Relaxed structures from a DFT study of interstitial H at the Σ9 (221)[1-10] symmetric tilt grain boundary in CsCl-type NiAl

They can include metastable forms and reference structures, such as a clean host or a free molecule. Learned potentials proposed many of the starting structures, and made any amorphous part.

A bicrystal and its third vector (Al84HNi84), relaxed in r2SCAN:
169
Lattice="6.075 6.075 0.0066 -6.075 6.075 -0.0012 0.0178 0.0124 27.7493" pbc="T T T"
Al -4.053 4.295 0.301
Al -0.002 4.294 0.303
Al 4.048 4.294 0.31
Ni -0.002 2.11 1.275
Ni -4.052 6.523 1.34
Ni -0.001 6.523 1.344
Ni 4.047 6.523 1.343
Ni -2.027 8.185 1.281
Ni 2.023 8.187 1.279
Al -2.027 5.592 2.277
Al 2.023 5.587 2.283
Al -0.001 11.667 2.283
Al -2.027 2.745 2.732
Al 2.024 2.744 2.74
Ni -4.052 4.212 2.729
Ni -0.003 4.21 2.733
Ni 4.049 4.211 2.739
Al -0.002 8.82 2.739
Ni -0.001 1.6 3.653
Ni -2.024 7.674 3.659
Ni 2.023 7.67 3.653
Al -4.051 6.27 4.004
Al -0.002 6.267 4.007
Al 4.05 6.268 4.003
Ni -2.026 4.815 4.526
Ni 2.024 4.817 4.536
Ni -0.002 10.891 4.534
Al 0.001 3.529 5.034
Al -2.026 9.604 5.038
Al 2.024 9.601 5.033
Ni -2.025 2.172 5.423
Ni 2.025 2.173 5.44
Ni -0.002 8.248 5.437
Al 0.002 0.812 5.947
Al 2.025 6.886 5.947
Al -2.025 6.885 5.954
Ni -4.05 5.545 6.398
Ni 0.003 5.552 6.408
Ni 4.053 5.553 6.408
Al -2.022 4.19 6.904
Al 2.027 4.195 6.918
Al -0.002 10.268 6.915
Ni 0.005 2.84 7.398
Ni -2.028 8.917 7.401
Ni 2.025 8.908 7.389
Al -4.046 7.575 7.84
Al -0.003 7.583 7.839
Al 4.055 7.584 7.833
Ni 0.002 0.145 8.355
Ni -2.02 6.207 8.364
Ni 2.026 6.237 8.353
Al -4.048 4.854 8.772
Al 0.008 4.873 8.79
Al 4.048 4.88 8.793
Ni -2.009 3.558 9.298
Ni 2.035 3.562 9.316
Ni -0.01 9.638 9.315
Al 0.013 2.132 9.775
Al -2.028 8.2 9.773
Al 2.027 8.229 9.776
Ni -4.043 6.814 10.14
Ni 4.046 6.886 10.141
Ni -0.01 6.877 10.156
Al 1.996 5.626 10.838
Al -2.005 5.593 10.889
Al 0.004 11.681 10.886
Ni -4.036 4.14 11.094
Ni 0.03 4.116 11.099
Ni 4.067 4.096 11.099
Al 2.029 2.736 11.62
Al -2.009 2.823 11.641
Al 0.022 8.892 11.651
H 3.255 4.861 12.247
Ni -0.003 1.726 12.331
Ni -1.989 7.804 12.327
Ni 2.043 7.818 12.312
Ni -4.024 6.21 12.476
Ni 0.036 6.196 12.472
Ni 4.072 6.218 12.483
Al 0.044 3.842 13.586
Al -1.993 5.779 13.638
Al 2.058 9.911 13.595
Al 0.032 11.842 13.648
Al 2.033 5.826 13.691
Al -1.969 9.831 13.693
Al -4.034 7.888 14.186
Al 0.053 7.877 14.19
Al 4.086 7.896 14.193
Ni -1.993 4 15.159
Ni 2.065 3.997 15.166
Ni -4.018 5.658 15.218
Ni 0.028 5.655 15.237
Ni 4.079 5.662 15.228
Ni 0.034 10.067 15.172
Al 0.032 0.518 16.16
Al -1.995 6.6 16.166
Al 2.059 6.597 16.189
Al 0.036 3.364 16.619
Ni -4.019 7.971 16.622
Ni 0.032 7.974 16.628
Ni 4.086 7.976 16.625
Al 2.058 9.439 16.63
Al -1.994 9.44 16.66
Ni -1.989 4.514 17.533
Ni 2.054 4.515 17.546
Ni 0.036 10.591 17.547
Al -4.016 5.918 17.885
Al 0.031 5.919 17.891
Al 4.084 5.92 17.897
Ni 0.033 1.296 18.412
Ni -1.993 7.37 18.421
Ni 2.058 7.377 18.428
Al -1.99 2.586 18.918
Al 2.058 2.584 18.924
Al 0.031 8.66 18.927
Ni 0.034 3.94 19.322
Ni -1.993 10.017 19.33
Ni 2.058 10.016 19.326
Al -1.992 5.3 19.833
Al 2.057 5.303 19.842
Al 0.033 11.377 19.843
Ni -4.016 6.637 20.292
Ni 0.032 6.638 20.298
Ni 4.083 6.639 20.296
Al 0.034 1.918 20.794
Al -1.993 7.994 20.8
Al 2.058 7.995 20.804
Ni -1.991 3.275 21.282
Ni 2.058 3.275 21.289
Ni 0.031 9.35 21.292
Al -4.017 4.612 21.722
Al 0.033 4.612 21.723
Al 4.082 4.613 21.73
Ni -1.992 5.968 22.244
Ni 2.057 5.969 22.253
Ni 0.033 12.043 22.252
Al -4.017 7.316 22.676
Al 0.032 7.317 22.68
Al 4.083 7.317 22.678
Ni 0.034 2.559 23.183
Ni -1.993 8.635 23.189
Ni 2.057 8.635 23.191
Al -1.992 3.977 23.659
Al 2.058 3.977 23.666
Al 0.033 10.052 23.667
Ni -4.016 5.329 24.04
Ni 0.033 5.328 24.043
Ni 4.083 5.33 24.048
Al 0.033 0.521 24.76
Al -1.992 6.597 24.766
Al 2.058 6.597 24.767
Ni -4.017 8.064 24.98
Ni 0.033 8.065 24.982
Ni 4.083 8.064 24.981
Al 0.033 3.295 25.527
Al -1.992 9.372 25.532
Al 2.058 9.372 25.534
Ni -1.991 4.393 26.179
Ni 2.058 4.393 26.187
Ni 0.033 10.467 26.188
Ni -4.017 5.996 26.35
Ni 0.033 5.996 26.352
Ni 4.083 5.995 26.358
Al 0.033 0.355 27.504
Al -1.992 2.296 27.461
Al 2.059 2.295 27.468
Al -1.992 6.429 27.51
Al 2.058 6.43 27.511
Al 0.033 8.37 27.468
